Relaxed structures from a DFT study of the (10-11) twin boundary in WC-type MoP

They can include metastable forms and reference structures, such as a clean host or a free molecule. Learned potentials proposed many of the starting structures, and made any amorphous part.

One form of the boundary (MoP), relaxed in r2SCAN:
{"group": "Cmc2_1", "cell": {"a": 3.235, "b": 8.478, "c": 25.353}, "sites": [["Mo", "4a", 0, 0.0153, 0.9667], ["Mo", "4a", 0, 0.17, 0.216], ["Mo", "4a", 0, 0.265, 0.5498], ["Mo", "4a", 0, 0.297, 0.8841], ["Mo", "4a", 0, 0.4195, 0.3013], ["Mo", "4a", 0, 0.4527, 0.1326], ["P", "4a", 0, 0.0116, 0.8698], ["P", "4a", 0, 0.1142, 0.7033], ["P", "4a", 0, 0.1672, 0.1184], ["P", "4a", 0, 0.2719, 0.4532], ["P", "4a", 0, 0.2954, 0.7883], ["P", "4a", 0, 0.4484, 0.0361]]}

One form of the boundary (MoP), relaxed in r2SCAN:
{"group": "Cmc2_1", "cell": {"a": 3.235, "b": 8.478, "c": 25.767}, "sites": [["Mo", "4a", 0, 0.0679, 0.3039], ["Mo", "4a", 0, 0.0821, 0.0471], ["Mo", "4a", 0, 0.2007, 0.6298], ["Mo", "4a", 0, 0.3543, 0.3841], ["Mo", "4a", 0, 0.3646, 0.9663], ["Mo", "4a", 0, 0.4919, 0.7066], ["P", "4a", 0, 0.0783, 0.9522], ["P", "4a", 0, 0.2037, 0.5347], ["P", "4a", 0, 0.2168, 0.2045], ["P", "4a", 0, 0.3592, 0.2869], ["P", "4a", 0, 0.3606, 0.8712], ["P", "4a", 0, 0.4873, 0.6142]]}

One form of the boundary (MoP), relaxed in r2SCAN:
{"group": "Cmc2_1", "cell": {"a": 3.235, "b": 8.478, "c": 25.168}, "sites": [["Mo", "4a", 0, 0.0634, 0.9655], ["Mo", "4a", 0, 0.2111, 0.2137], ["Mo", "4a", 0, 0.2175, 0.55], ["Mo", "4a", 0, 0.3494, 0.885], ["Mo", "4a", 0, 0.4986, 0.1336], ["Mo", "4a", 0, 0.4988, 0.2853], ["P", "4a", 0, 0.0643, 0.8605], ["P", "4a", 0, 0.0767, 0.7094], ["P", "4a", 0, 0.2123, 0.1186], ["P", "4a", 0, 0.2171, 0.312], ["P", "4a", 0, 0.2241, 0.4542], ["P", "4a", 0, 0.4967, 0.0362]]}

The cleaved cell (12 Mo and 12 P atoms, net moment 1.6 μB), relaxed in r2SCAN:
24
Lattice="3.2352 0 0 -1.6176 4.2392 0 0 0 38.3532" pbc="T T F"
P -0.812 3.852 7.453
Mo 2.423 1.373 7.984
P 0.806 2.057 9.605
Mo -0.812 3.87 9.949
P 2.423 0.21 11.716
Mo 0.806 2.013 12.068
P -0.812 2.582 13.822
Mo 2.423 0.153 14.168
P 0.806 0.726 15.908
Mo -0.812 2.544 16.267
P 0.806 3.103 18.059
Mo 0.806 0.692 18.386
P 2.423 0.404 20.221
Mo -0.812 2.821 20.557
P 0.806 2.245 22.292
Mo 2.423 0.422 22.655
P -0.812 4.086 24.399
Mo 0.806 2.275 24.754
P 2.423 1.686 26.518
Mo -0.812 4.111 26.843
P 0.806 3.508 28.589
Mo 2.423 1.705 28.951
P 0.806 1.057 30.901
Mo 0.806 3.495 30.89
